Relaxed point defects in ScBiS3 (Pnma)

Each is one defect in a periodic cell, named by the atoms that it adds and removes. Nearby atoms may have rearranged, and its site needn't be the most stable one. Unless it was free, the lattice is the bulk crystal's, which may come from another functional.

S in place of one Sc atom (Bi12S37Sc11, charge +1), loosely relaxed in r2SCAN+rVV10:
60
Lattice="9.3172 -3.8267 0 0 -11.48 0 0 0 -13.01" pbc="T T T"
S 6.154 -10.547 -12.681
S 6.189 -6.683 -12.656
S 6.149 -2.88 -12.687
Sc 1.559 -6.685 -12.618
Sc 1.551 -2.899 -12.598
S 1.175 -10.528 -12.323
S 0.135 -8.837 -11.58
S 0.124 -4.806 -11.573
S 0.129 -0.736 -11.576
Bi 4.338 -12.439 -11.053
Bi 4.361 -8.61 -11.037
Bi 4.366 -4.786 -10.876
S 2.596 -10.514 -10.3
S 2.685 -6.717 -10.275
S 2.678 -2.86 -10.263
S 7.501 -10.566 -9.307
S 7.509 -6.654 -9.308
S 7.478 -14.348 -9.216
Bi 9.132 -8.617 -8.616
Bi 9.125 -12.445 -8.391
Bi 9.129 -4.769 -8.386
S 4.758 -12.414 -8.003
S 4.763 -8.621 -8.007
S 4.771 -4.793 -7.998
Sc 6.184 -6.725 -7.052
Sc 6.175 -10.513 -7.04
Sc 6.142 -2.852 -7.028
S 1.531 -10.519 -6.769
S 1.553 -6.699 -6.799
S 1.546 -2.866 -6.797
S 7.831 -8.612 -6.226
S 7.792 -12.443 -6.128
S 7.786 -4.78 -6.137
Sc 3.214 -12.441 -6.006
Sc 3.218 -8.602 -6.005
Sc 3.194 -4.786 -6.009
S 4.613 -6.691 -5.052
S 4.6 -10.519 -5.042
S 4.582 -2.876 -5.042
Bi 0.297 -10.524 -4.354
Bi 0.266 -6.689 -4.416
Bi 0.258 -2.875 -4.421
S 1.952 -8.596 -3.719
S 1.938 -4.784 -3.727
S 1.944 -0.971 -3.715
S 6.523 -12.45 -2.782
S 6.553 -8.631 -2.752
S 6.591 -4.757 -2.797
Bi 4.838 -10.517 -2.065
Bi 4.908 -6.705 -2.11
Bi 4.845 -2.868 -2.071
S 9.174 -10.546 -1.461
S 9.184 -6.696 -1.458
S 9.242 -14.35 -1.387
Sc 7.732 -12.442 -0.554
Sc 7.74 -4.797 -0.551
Sc 7.803 -8.61 -0.471
S 3.136 -12.52 -0.392
S 3.185 -8.522 -0.383
S 3.138 -4.784 -0.332

S in place of one Sc atom (Bi12S37Sc11, charge -1), loosely relaxed in r2SCAN+rVV10:
60
Lattice="9.3172 -3.8267 0 0 -11.48 0 0 0 -13.01" pbc="T T T"
S 6.269 -6.676 -12.764
S 6.265 -10.536 -12.739
S 6.295 -2.808 -12.673
Sc 1.713 -6.63 -12.626
Sc 1.538 -2.899 -12.524
S 0.177 -4.917 -11.577
S 9.216 -5.263 -11.478
S 1.147 -10.301 -11.401
S 0.228 -8.421 -11.407
Bi 4.472 -12.437 -11.222
Bi 4.598 -8.52 -11.126
Bi 4.565 -4.748 -10.856
S 2.906 -6.662 -10.315
S 2.864 -2.849 -10.296
S 2.772 -10.304 -10.134
S 7.347 -14.335 -9.277
S 7.369 -10.557 -9.242
S 7.286 -6.754 -9.235
Bi 8.993 -4.807 -8.685
Bi 9.012 -8.632 -8.602
Bi 9.036 -12.465 -8.411
S 4.708 -12.431 -7.982
S 4.71 -8.635 -7.968
S 4.711 -4.799 -7.97
Sc 6.079 -10.536 -6.983
Sc 6.092 -2.875 -6.982
S 1.457 -6.713 -6.856
Sc 6.089 -6.727 -6.943
S 1.466 -2.88 -6.861
S 1.453 -10.531 -6.815
S 7.761 -8.633 -6.189
S 7.729 -4.802 -6.215
S 7.709 -12.456 -6.122
Sc 3.089 -12.428 -6.06
Sc 3.094 -8.652 -6.047
Sc 3.104 -4.783 -6.03
S 4.492 -10.537 -5.014
S 4.467 -6.708 -5.03
S 4.483 -2.876 -5.031
Bi 0.171 -2.858 -4.472
Bi 0.196 -6.71 -4.418
Bi 0.15 -10.547 -4.198
S 1.874 -8.618 -3.751
S 1.85 -4.785 -3.784
S 1.872 -0.984 -3.755
S 6.596 -12.407 -2.774
S 6.579 -8.632 -2.782
S 6.637 -4.781 -2.753
Bi 4.866 -10.515 -2.073
Bi 4.904 -6.712 -2.049
Bi 4.941 -2.859 -2.047
S 9.312 -10.52 -1.494
S 9.299 -6.732 -1.524
S 9.313 -14.328 -1.442
Sc 7.942 -12.465 -0.585
Sc 7.896 -8.607 -0.534
Sc 7.965 -4.789 -0.527
S 3.165 -12.486 -0.403
S 3.291 -8.538 -0.385
S 3.292 -4.745 -0.323

S in place of one Sc atom (Bi12S37Sc11, charge -3), loosely relaxed in r2SCAN+rVV10:
60
Lattice="9.3172 -3.8267 0 0 -11.48 0 0 0 -13.01" pbc="T T T"
S 6.121 -10.547 -12.758
S 6.197 -6.699 -12.803
S 6.219 -2.978 -12.757
Sc 1.44 -6.812 -12.51
Sc 1.477 -2.907 -12.545
S 8.993 -12.101 -11.561
S 9.174 -5.133 -11.618
S 0.083 -4.829 -11.58
Bi 4.607 -12.581 -11.134
Bi 4.664 -8.558 -10.979
Bi 4.397 -4.851 -10.931
S 1.45 -10.344 -10.559
S 2.794 -2.878 -10.281
S 2.778 -6.792 -10.24
S 3.316 -10.606 -9.834
S 7.411 -14.317 -9.261
S 7.305 -6.663 -9.272
S 7.293 -10.436 -9.22
Bi 9.229 -4.67 -8.985
Bi 9.182 -12.422 -8.823
Bi 8.973 -8.548 -8.677
S 4.806 -4.728 -7.976
S 4.873 -12.478 -7.926
S 4.828 -8.543 -7.911
S 1.57 -10.484 -6.883
Sc 6.183 -10.521 -6.917
S 1.542 -6.661 -6.874
Sc 6.193 -6.623 -6.939
Sc 6.249 -2.865 -6.888
S 1.564 -2.84 -6.891
S 7.826 -8.561 -6.16
S 7.854 -4.764 -6.183
Sc 3.175 -12.386 -6.066
S 7.838 -12.399 -6.15
Sc 3.168 -8.602 -6.056
Sc 3.175 -4.762 -6.057
S 4.536 -10.494 -5.023
S 4.536 -6.666 -5.043
S 4.543 -2.853 -5.034
Bi 0.251 -2.816 -4.558
Bi 0.257 -6.678 -4.503
Bi 0.198 -10.5 -4.368
S 1.927 -8.576 -3.766
S 1.921 -4.75 -3.801
S 1.934 -0.937 -3.78
S 6.364 -12.415 -2.751
S 6.467 -4.865 -2.794
S 6.425 -8.689 -2.748
Bi 4.807 -2.912 -2.055
Bi 4.638 -10.535 -1.953
Bi 4.764 -6.774 -2.036
S 9.197 -14.359 -1.603
S 9.253 -6.771 -1.562
S 9.22 -10.542 -1.544
Sc 7.88 -4.795 -0.651
Sc 7.828 -12.511 -0.638
Sc 7.812 -8.627 -0.576
S 3.186 -12.53 -0.29
S 3.103 -4.859 -0.294
S 3.198 -8.616 -0.185

S in place of one Sc atom (Bi12S37Sc11, charge -5), relaxed in r2SCAN+rVV10:
60
Lattice="9.3172 -3.8267 0 0 -11.48 0 0 0 -13.01" pbc="T T T"
S 6.398 -2.908 -12.874
S 6.429 -6.576 -12.793
S 6.252 -10.528 -12.717
Sc 1.527 -6.765 -12.469
Sc 1.602 -2.937 -12.537
S 0.042 -8.694 -11.682
S 0.091 -4.8 -11.577
S 0.167 -1.114 -11.599
Bi 4.521 -12.59 -11.095
S 2.785 -10.599 -11.127
Bi 4.473 -8.065 -10.755
Bi 4.804 -4.905 -10.841
S 2.858 -2.985 -10.309
S 2.192 -6.98 -9.999
S 7.305 -14.346 -9.387
S 7.296 -10.506 -9.327
S 7.152 -6.77 -9.348
S 1.998 -10.651 -9.239
Bi 0.058 -8.57 -9.098
Bi 9.064 -4.719 -8.994
Bi 8.907 -8.61 -8.743
S 4.678 -12.441 -8.042
S 4.626 -8.624 -7.963
S 4.654 -4.785 -7.993
Sc 6.095 -10.592 -7.03
Sc 6.052 -6.663 -6.979
Sc 6.166 -2.84 -7.034
S 1.466 -2.84 -6.882
S 1.428 -6.663 -6.828
S 1.342 -10.491 -6.581
S 7.69 -8.6 -6.251
S 7.675 -4.805 -6.292
S 7.644 -12.417 -6.163
Sc 3.058 -12.36 -6.067
Sc 3.038 -8.648 -6.007
Sc 3.089 -4.757 -6.031
S 4.491 -10.503 -5.058
S 4.477 -2.829 -5.09
S 4.447 -6.689 -5.031
Bi 0.092 -6.705 -4.568
Bi 0.113 -2.81 -4.571
Bi 9.308 -14.344 -4.151
S 1.765 -8.559 -3.766
S 1.774 -4.759 -3.843
S 1.794 -0.962 -3.79
S 6.849 -4.79 -2.889
S 6.501 -12.363 -2.829
S 6.504 -8.625 -2.748
Bi 5.02 -2.924 -2.118
Bi 4.798 -10.503 -1.881
Bi 4.928 -6.628 -1.947
S 9.301 -10.492 -1.49
S 0.156 -10.431 -1.47
S 0.067 -2.945 -1.531
Sc 8.104 -4.709 -0.661
Sc 7.903 -12.446 -0.641
Sc 7.896 -8.607 -0.571
S 3.362 -12.724 -0.509
S 3.395 -8.307 -0.382
S 3.261 -4.86 -0.183

S in place of one Sc atom (Bi12S37Sc11, charge -2, atomic moments summing to 0.7 μB), loosely relaxed in r2SCAN+rVV10:
60
Lattice="9.3172 -3.8267 0 0 -11.48 0 0 0 -13.01" pbc="T T T"
S 6.186 -10.522 -12.762
S 6.242 -6.676 -12.776
S 6.27 -2.908 -12.737
Sc 1.516 -6.727 -12.522
Sc 1.533 -2.87 -12.532
S 0.124 -4.791 -11.572
S 9.174 -12.117 -11.523
S 9.21 -5.107 -11.532
Bi 4.609 -12.512 -11.149
Bi 4.618 -8.526 -11.117
S 1.364 -10.552 -10.85
Bi 4.45 -4.793 -10.906
S 2.826 -6.733 -10.269
S 2.838 -2.835 -10.279
S 3.161 -10.525 -9.936
S 7.328 -14.349 -9.273
S 7.304 -6.721 -9.254
S 7.316 -10.489 -9.227
Bi 9.056 -12.454 -8.715
Bi 9.071 -4.75 -8.742
Bi 9.009 -8.598 -8.625
S 4.755 -4.771 -7.972
S 4.792 -12.458 -7.948
S 4.782 -8.604 -7.944
S 1.513 -10.527 -6.871
Sc 6.132 -10.537 -6.938
S 1.499 -6.698 -6.883
Sc 6.131 -6.685 -6.949
S 1.505 -2.858 -6.881
Sc 6.157 -2.863 -6.922
S 7.8 -12.437 -6.195
S 7.794 -8.603 -6.172
S 7.797 -4.786 -6.214
Sc 3.132 -12.403 -6.069
Sc 3.124 -8.642 -6.075
Sc 3.133 -4.784 -6.051
S 4.51 -10.518 -5.018
S 4.494 -6.696 -5.041
S 4.5 -2.872 -5.033
Bi 0.222 -6.702 -4.484
Bi 0.207 -2.851 -4.507
Bi 0.178 -10.517 -4.253
S 1.907 -8.596 -3.774
S 1.876 -4.777 -3.798
S 1.901 -0.965 -3.777
S 6.478 -12.406 -2.769
S 6.499 -8.641 -2.765
S 6.55 -4.814 -2.782
Bi 4.755 -10.52 -2.027
Bi 4.829 -6.733 -2.041
Bi 4.871 -2.874 -2.04
S 9.303 -14.336 -1.51
S 9.267 -10.51 -1.532
S 9.287 -6.731 -1.536
Sc 7.902 -12.474 -0.601
Sc 7.866 -8.604 -0.56
Sc 7.933 -4.757 -0.612
S 3.218 -12.489 -0.316
S 3.211 -8.576 -0.295
S 3.174 -4.795 -0.305

S in place of one Bi atom (Bi11S37Sc12, charge +1), loosely relaxed in r2SCAN+rVV10:
60
Lattice="9.3172 -3.8267 0 0 -11.48 0 0 0 -13.01" pbc="T T T"
S 6.2 -10.523 -12.706
S 6.205 -6.695 -12.695
S 6.136 -2.877 -12.661
Sc 1.405 -10.569 -12.534
Sc 1.42 -6.645 -12.522
Sc 1.574 -2.874 -12.48
S 0.1 -8.613 -11.542
S 0.167 -4.778 -11.473
S 0.155 -0.964 -11.483
S 3.888 -8.61 -11.213
Bi 4.634 -12.417 -11.069
Bi 4.621 -4.787 -11.048
S 2.925 -10.234 -10.345
S 2.926 -6.985 -10.339
S 2.936 -2.859 -10.302
S 7.372 -14.356 -9.27
S 7.39 -10.522 -9.264
S 7.394 -6.693 -9.26
Bi 9.024 -12.429 -8.528
Bi 9.031 -8.606 -8.509
Bi 9.026 -4.796 -8.489
S 4.703 -12.416 -7.989
S 4.705 -4.809 -7.993
S 4.73 -8.613 -7.94
Sc 6.107 -10.507 -7.01
Sc 6.103 -6.724 -7.01
Sc 6.096 -2.867 -7.026
S 1.528 -10.509 -6.814
S 1.52 -6.717 -6.825
S 1.486 -2.862 -6.809
S 7.753 -12.45 -6.173
S 7.768 -8.613 -6.151
S 7.739 -4.771 -6.151
Sc 3.142 -12.429 -6.011
Sc 3.185 -8.618 -5.99
Sc 3.136 -4.785 -6.022
S 4.557 -10.545 -5
S 4.55 -6.669 -5.003
S 4.534 -2.876 -5.022
Bi 0.242 -10.525 -4.438
Bi 0.24 -6.701 -4.443
Bi 0.214 -2.871 -4.421
S 1.919 -8.61 -3.7
S 1.89 -4.782 -3.74
S 1.895 -0.965 -3.728
S 6.579 -12.478 -2.773
S 6.67 -8.613 -2.753
S 6.604 -4.753 -2.748
Bi 4.985 -6.69 -2.163
Bi 4.851 -2.88 -2.16
Bi 4.975 -10.537 -2.144
S 9.192 -14.355 -1.46
S 9.221 -10.512 -1.461
S 9.26 -6.706 -1.42
Sc 7.823 -12.397 -0.475
Sc 7.822 -8.586 -0.407
Sc 7.856 -4.851 -0.446
S 3.173 -12.396 -0.303
S 3.173 -4.821 -0.295
S 3.166 -8.609 -0.204

Sc in place of one S atom (Bi12S35Sc13, charge +1), relaxed in r2SCAN+rVV10:
60
Lattice="9.3172 -3.8267 0 0 -11.48 0 0 0 -13.01" pbc="T T T"
S 6.339 -6.653 -12.774
S 6.354 -2.939 -12.75
S 6.283 -10.498 -12.724
Sc 1.728 -10.525 -12.474
Sc 1.571 -6.669 -12.527
Sc 1.59 -2.888 -12.519
S 0.262 -8.67 -11.482
S 0.148 -4.774 -11.532
S 0.271 -0.888 -11.501
Bi 4.386 -12.387 -11.034
Bi 4.348 -8.639 -11.042
Bi 4.465 -4.782 -10.919
S 2.778 -6.663 -10.274
S 2.806 -2.879 -10.268
S 7.257 -14.346 -9.309
S 7.254 -10.5 -9.267
S 7.246 -6.734 -9.312
Sc 3.23 -10.526 -8.921
Bi 8.989 -8.61 -8.67
Bi 8.913 -12.411 -8.62
Bi 8.908 -4.814 -8.641
S 4.623 -12.36 -7.982
S 4.609 -8.695 -7.986
S 4.657 -4.794 -7.978
S 1.555 -10.535 -7.146
Sc 6.06 -6.652 -6.982
Sc 6.057 -2.922 -6.991
Sc 6.143 -10.53 -6.865
S 1.408 -6.705 -6.825
S 1.419 -2.871 -6.821
S 7.668 -12.484 -6.197
S 7.682 -8.585 -6.242
S 7.673 -4.782 -6.22
Sc 3.046 -12.475 -5.956
Sc 3.043 -8.583 -5.958
Sc 3.05 -4.784 -6.034
S 4.435 -10.528 -4.999
S 4.457 -6.719 -5.045
S 4.46 -2.86 -5.041
Bi 0.112 -6.68 -4.432
Bi 0.108 -2.888 -4.429
Bi 9.216 -14.355 -3.975
S 1.719 -8.661 -3.797
S 1.812 -4.791 -3.775
S 1.724 -0.905 -3.788
S 6.729 -12.451 -2.759
S 6.691 -8.619 -2.83
S 6.767 -4.766 -2.832
Bi 5.029 -10.522 -2.086
Bi 5.066 -6.683 -2.059
Bi 5.061 -2.892 -2.025
S 9.297 -10.541 -1.455
S 0.039 -2.875 -1.478
S 0.068 -10.478 -1.376
Sc 7.918 -8.594 -0.52
Sc 7.949 -4.823 -0.483
S 3.213 -12.444 -0.409
Sc 7.897 -12.396 -0.399
S 3.206 -8.58 -0.428
S 3.22 -4.781 -0.34

Sc in place of one S atom (Bi12S35Sc13, charge +3), loosely relaxed in r2SCAN+rVV10:
60
Lattice="9.3172 -3.8267 0 0 -11.48 0 0 0 -13.01" pbc="T T T"
S 6.287 -10.495 -12.746
S 6.281 -6.689 -12.739
S 6.289 -2.87 -12.711
Sc 1.603 -10.509 -12.611
Sc 1.609 -6.669 -12.492
Sc 1.612 -2.888 -12.479
S 0.284 -8.684 -11.485
S 0.193 -4.777 -11.495
S 0.296 -0.867 -11.482
Bi 4.587 -12.391 -11.273
Bi 4.538 -8.709 -11.226
Bi 4.499 -4.799 -10.927
S 2.899 -6.791 -10.301
S 2.93 -2.774 -10.299
S 7.218 -14.334 -9.304
S 7.244 -10.498 -9.256
S 7.213 -6.751 -9.3
Sc 3.257 -10.538 -8.798
Bi 8.893 -12.409 -8.609
Bi 8.984 -8.612 -8.641
Bi 8.859 -4.815 -8.628
S 4.602 -12.358 -7.974
S 4.591 -8.706 -7.978
S 4.634 -4.796 -7.965
S 1.548 -10.543 -7.111
Sc 6.05 -6.639 -6.965
Sc 6.048 -2.943 -6.976
Sc 6.166 -10.532 -6.851
S 1.397 -6.708 -6.816
S 1.408 -2.864 -6.818
S 7.663 -12.493 -6.192
S 7.669 -8.577 -6.224
S 7.661 -4.783 -6.196
Sc 3.023 -4.785 -6.028
Sc 3.031 -12.508 -5.911
Sc 3.02 -8.555 -5.921
S 4.433 -10.53 -4.995
S 4.446 -6.712 -5.023
S 4.459 -2.872 -5.014
Bi 0.11 -6.669 -4.418
Bi 0.111 -2.893 -4.427
Bi 9.241 -14.348 -4.059
S 1.715 -8.661 -3.76
S 1.806 -4.784 -3.753
S 1.721 -0.905 -3.756
S 6.724 -12.463 -2.754
S 6.707 -8.582 -2.803
S 6.714 -4.763 -2.746
Bi 5.026 -10.512 -2.242
Bi 5.012 -6.679 -2.108
Bi 4.997 -2.878 -2.077
S 9.266 -14.337 -1.426
S 0.001 -6.701 -1.435
S 0.014 -2.842 -1.43
S 3.192 -12.399 -0.453
S 3.2 -8.625 -0.458
Sc 7.963 -8.586 -0.495
Sc 7.921 -12.368 -0.414
Sc 7.919 -4.844 -0.404
S 3.231 -4.775 -0.326

Sc in place of one S atom (Bi12S35Sc13, charge +5), loosely relaxed in r2SCAN+rVV10:
60
Lattice="9.3172 -3.8267 0 0 -11.48 0 0 0 -13.01" pbc="T T T"
Sc 1.562 -10.472 -12.782
S 6.355 -10.472 -12.758
S 6.261 -6.764 -12.737
S 6.263 -2.743 -12.692
Sc 1.681 -6.641 -12.492
Sc 1.662 -2.905 -12.491
S 0.365 -8.687 -11.503
S 0.242 -4.775 -11.486
S 0.399 -0.808 -11.456
Bi 4.787 -12.563 -11.354
Bi 4.856 -8.379 -11.265
Bi 4.536 -4.744 -10.824
S 2.999 -6.756 -10.299
S 2.981 -2.744 -10.303
S 7.17 -14.343 -9.308
S 7.227 -10.513 -9.27
S 7.168 -6.781 -9.315
Sc 3.126 -10.598 -8.742
Bi 8.853 -12.415 -8.604
Bi 8.96 -8.637 -8.612
Bi 8.8 -4.834 -8.625
S 4.53 -12.365 -7.968
S 4.491 -8.765 -8.012
S 4.599 -4.803 -7.944
S 1.489 -10.575 -7.036
Sc 6.018 -6.668 -6.979
Sc 6.021 -2.947 -6.972
Sc 6.114 -10.548 -6.874
S 1.366 -6.733 -6.827
S 1.382 -2.86 -6.824
S 7.627 -12.501 -6.204
S 7.621 -8.594 -6.233
S 7.614 -4.804 -6.197
Sc 2.954 -4.791 -6.026
Sc 3.006 -12.517 -5.857
Sc 2.984 -8.589 -5.892
S 4.418 -10.537 -4.981
S 4.416 -6.716 -5.021
S 4.439 -2.907 -4.99
Bi 0.077 -2.906 -4.456
Bi 0.073 -6.681 -4.436
Bi 9.216 -14.369 -4.116
S 1.764 -4.79 -3.757
S 1.675 -8.682 -3.744
S 1.684 -0.926 -3.726
S 6.744 -12.457 -2.772
S 6.739 -8.546 -2.819
S 6.681 -4.763 -2.609
Bi 5.076 -10.493 -2.255
Bi 4.946 -6.697 -2.259
Bi 4.938 -2.841 -2.192
S 0.09 -6.696 -1.452
S 9.138 -14.388 -1.448
S 0.004 -2.797 -1.391
Sc 8.039 -8.631 -0.512
S 3.237 -12.373 -0.42
Sc 7.976 -12.293 -0.435
S 3.301 -8.635 -0.35
Sc 7.968 -4.878 -0.299
S 3.307 -4.745 -0.304

Sc in place of one S atom (Bi12S35Sc13, charge -1), loosely relaxed in r2SCAN+rVV10:
60
Lattice="9.3172 -3.8267 0 0 -11.48 0 0 0 -13.01" pbc="T T T"
S 6.269 -6.669 -12.769
S 6.241 -10.52 -12.714
S 6.293 -2.924 -12.746
Sc 1.556 -6.682 -12.572
Sc 1.544 -2.913 -12.57
Sc 1.673 -10.543 -12.334
S 0.169 -8.618 -11.561
S 0.127 -4.805 -11.575
S 0.139 -0.977 -11.592
Bi 4.243 -12.368 -10.894
Bi 4.316 -8.716 -10.931
Bi 4.429 -4.802 -10.874
S 2.738 -6.686 -10.282
S 2.704 -2.941 -10.271
S 7.273 -14.317 -9.371
S 7.199 -6.725 -9.352
S 7.181 -10.506 -9.322
Bi 9.165 -12.621 -8.862
Bi 9.21 -4.522 -8.916
Bi 8.832 -8.605 -8.783
Sc 2.95 -10.521 -8.73
S 4.549 -12.352 -7.955
S 4.698 -4.736 -7.994
S 4.536 -8.706 -7.947
Sc 6.157 -6.601 -7.058
Sc 6.187 -10.556 -6.975
Sc 6.175 -2.903 -6.969
S 1.519 -6.734 -6.819
S 1.531 -2.814 -6.826
S 1.619 -10.516 -6.643
S 7.759 -12.469 -6.291
S 7.78 -4.749 -6.3
S 7.688 -8.589 -6.238
Sc 3.087 -4.783 -6.031
Sc 3.157 -12.453 -5.807
Sc 3.166 -8.579 -5.823
S 4.609 -10.524 -4.954
S 4.568 -6.65 -5.049
S 4.564 -2.9 -5.025
Bi 0.154 -6.683 -4.562
Bi 0.138 -2.845 -4.586
Bi 0.111 -10.499 -4.022
S 1.794 -4.768 -3.801
S 1.816 -8.567 -3.657
S 1.807 -0.974 -3.657
S 6.672 -12.459 -2.777
S 6.635 -8.628 -2.805
S 6.668 -4.781 -2.838
Bi 4.973 -10.528 -2.054
Bi 4.995 -6.703 -2.06
Bi 5.006 -2.885 -2.034
S 9.252 -10.539 -1.473
S 9.283 -6.717 -1.496
S 0.043 -10.5 -1.362
Sc 7.857 -4.823 -0.553
Sc 7.832 -12.407 -0.469
Sc 7.868 -8.609 -0.523
S 3.165 -8.641 -0.359
S 3.188 -4.793 -0.351
S 3.157 -12.439 -0.34

Sc in place of one S atom (Bi12S35Sc13, charge -3), relaxed in r2SCAN+rVV10:
60
Lattice="9.3172 -3.8267 0 0 -11.48 0 0 0 -13.01" pbc="T T T"
S 6.291 -10.469 -12.759
S 6.363 -6.629 -12.796
S 6.326 -2.902 -12.806
Sc 1.645 -6.639 -12.553
Sc 1.622 -2.905 -12.565
Sc 1.736 -10.474 -12.237
S 0.154 -8.569 -11.651
S 0.171 -4.77 -11.579
S 0.203 -0.949 -11.592
Bi 4.333 -12.308 -10.992
Bi 4.476 -8.63 -10.915
Bi 4.618 -4.753 -10.667
S 2.777 -6.703 -10.267
S 2.826 -2.899 -10.3
S 6.781 -3.037 -9.537
S 7.104 -10.547 -9.335
S 7.134 -6.766 -9.319
Bi 0.563 -9.095 -9.101
Bi 8.861 -4.383 -8.928
Sc 3.155 -10.494 -8.844
Bi 8.753 -8.709 -8.813
S 4.558 -12.393 -7.958
S 4.578 -8.67 -7.903
S 4.559 -4.848 -7.922
Sc 6.112 -2.886 -7.053
Sc 6.213 -10.63 -6.965
Sc 6.085 -6.651 -7.015
S 1.624 -10.535 -6.781
S 1.473 -6.716 -6.784
S 1.484 -2.846 -6.841
S 7.676 -4.74 -6.295
S 7.629 -12.524 -6.156
S 7.663 -8.621 -6.226
Sc 3.012 -4.788 -5.959
Sc 3.107 -12.465 -5.87
Sc 3.096 -8.59 -5.872
S 4.538 -10.527 -4.966
S 4.509 -6.678 -4.988
S 4.5 -2.902 -5.03
Bi 0.056 -6.734 -4.598
Bi 0.103 -2.859 -4.617
Bi 9.314 -14.346 -4.051
S 1.694 -4.784 -3.783
S 1.742 -8.613 -3.716
S 1.754 -0.962 -3.725
S 6.717 -4.741 -2.862
S 6.657 -12.421 -2.809
S 6.674 -8.595 -2.826
Bi 4.984 -10.482 -2.085
Bi 5.009 -2.875 -2.059
Bi 5.025 -6.666 -2.038
S 9.311 -10.519 -1.474
S 0.037 -2.855 -1.497
S 0.096 -10.47 -1.391
Sc 7.941 -8.581 -0.552
Sc 7.938 -4.782 -0.56
Sc 7.856 -12.391 -0.538
S 3.181 -12.379 -0.376
S 3.244 -4.763 -0.371
S 3.248 -8.601 -0.338

Sc in place of one S atom (Bi12S35Sc13, charge +2, atomic moments summing to 0.7 μB), loosely relaxed in r2SCAN+rVV10:
60
Lattice="9.3172 -3.8267 0 0 -11.48 0 0 0 -13.01" pbc="T T T"
S 6.311 -6.674 -12.755
S 6.283 -10.494 -12.726
S 6.321 -2.912 -12.721
Sc 1.666 -10.52 -12.556
Sc 1.609 -6.668 -12.512
Sc 1.615 -2.889 -12.5
S 0.287 -8.677 -11.483
S 0.184 -4.778 -11.515
S 0.289 -0.881 -11.496
Bi 4.468 -12.361 -11.133
Bi 4.446 -8.672 -11.126
Bi 4.497 -4.785 -10.93
S 2.853 -6.721 -10.284
S 2.878 -2.832 -10.28
S 7.239 -14.345 -9.308
S 7.245 -10.5 -9.267
S 7.224 -6.737 -9.316
Sc 3.257 -10.53 -8.887
Bi 8.967 -8.604 -8.653
Bi 8.889 -12.413 -8.61
Bi 8.874 -4.819 -8.63
S 4.612 -12.357 -7.973
S 4.601 -8.701 -7.975
S 4.64 -4.796 -7.965
S 1.55 -10.539 -7.163
Sc 6.064 -6.643 -6.976
Sc 6.055 -2.934 -6.983
Sc 6.165 -10.534 -6.853
S 1.387 -6.707 -6.835
S 1.399 -2.867 -6.832
S 7.669 -12.492 -6.187
S 7.677 -8.582 -6.227
S 7.671 -4.78 -6.204
Sc 3.017 -4.783 -6.029
Sc 3.019 -12.486 -5.937
Sc 3.012 -8.576 -5.942
S 4.428 -10.53 -5.001
S 4.442 -6.721 -5.043
S 4.448 -2.861 -5.034
Bi 0.113 -6.675 -4.432
Bi 0.115 -2.893 -4.43
Bi 9.205 -14.35 -4.022
S 1.697 -8.665 -3.783
S 1.801 -4.79 -3.758
S 1.703 -0.899 -3.776
S 6.735 -12.458 -2.752
S 6.703 -8.6 -2.814
S 6.748 -4.766 -2.798
Bi 5.038 -10.516 -2.149
Bi 5.051 -6.68 -2.08
Bi 5.048 -2.889 -2.034
S 0.011 -10.492 -1.396
S 9.311 -10.539 -1.435
S 0.033 -2.859 -1.447
Sc 7.943 -8.591 -0.504
S 3.217 -12.418 -0.428
Sc 7.902 -12.383 -0.394
S 3.218 -8.609 -0.443
Sc 7.926 -4.833 -0.443
S 3.238 -4.775 -0.339

Sc in place of one S atom (Bi12S35Sc13, charge +4, atomic moments summing to 0.5 μB), loosely relaxed in r2SCAN+rVV10:
60
Lattice="9.3172 -3.8267 0 0 -11.48 0 0 0 -13.01" pbc="T T T"
S 6.313 -10.494 -12.757
Sc 1.573 -10.501 -12.665
S 6.241 -6.759 -12.718
S 6.252 -2.795 -12.694
Sc 1.625 -6.652 -12.497
Sc 1.622 -2.902 -12.482
S 0.308 -8.68 -11.493
S 0.205 -4.778 -11.492
S 0.322 -0.857 -11.465
Bi 4.69 -12.525 -11.324
Bi 4.658 -8.56 -11.272
Bi 4.512 -4.785 -10.869
S 2.937 -6.781 -10.302
S 2.951 -2.774 -10.295
S 7.207 -14.337 -9.302
S 7.242 -10.502 -9.258
S 7.201 -6.752 -9.295
Sc 3.255 -10.541 -8.803
Bi 8.885 -12.411 -8.608
Bi 8.972 -8.616 -8.625
Bi 8.852 -4.816 -8.616
S 4.591 -12.358 -7.975
S 4.577 -8.712 -7.981
S 4.627 -4.795 -7.95
S 1.548 -10.548 -7.121
Sc 6.045 -6.648 -6.963
Sc 6.046 -2.935 -6.974
Sc 6.16 -10.536 -6.858
S 1.396 -6.713 -6.822
S 1.405 -2.858 -6.819
S 7.663 -12.493 -6.192
S 7.66 -8.582 -6.221
S 7.648 -4.784 -6.186
Sc 3.002 -4.784 -6.019
Sc 3.024 -12.497 -5.904
Sc 3.01 -8.57 -5.918
S 4.434 -10.529 -4.994
S 4.435 -6.714 -5.014
S 4.453 -2.875 -5.003
Bi 0.102 -6.669 -4.436
Bi 0.104 -2.896 -4.441
Bi 9.223 -14.352 -4.074
S 1.698 -8.672 -3.759
S 1.708 -0.906 -3.752
S 1.796 -4.782 -3.747
S 6.729 -12.467 -2.766
S 6.713 -8.566 -2.812
S 6.685 -4.764 -2.664
Bi 5.045 -10.505 -2.262
Bi 4.964 -6.693 -2.178
Bi 4.95 -2.859 -2.146
S 0.036 -6.699 -1.45
S 9.198 -14.376 -1.421
S 9.305 -6.647 -1.406
Sc 7.985 -8.621 -0.503
S 3.2 -12.394 -0.431
Sc 7.945 -12.33 -0.429
S 3.219 -8.623 -0.431
Sc 7.92 -4.873 -0.34
S 3.262 -4.767 -0.308
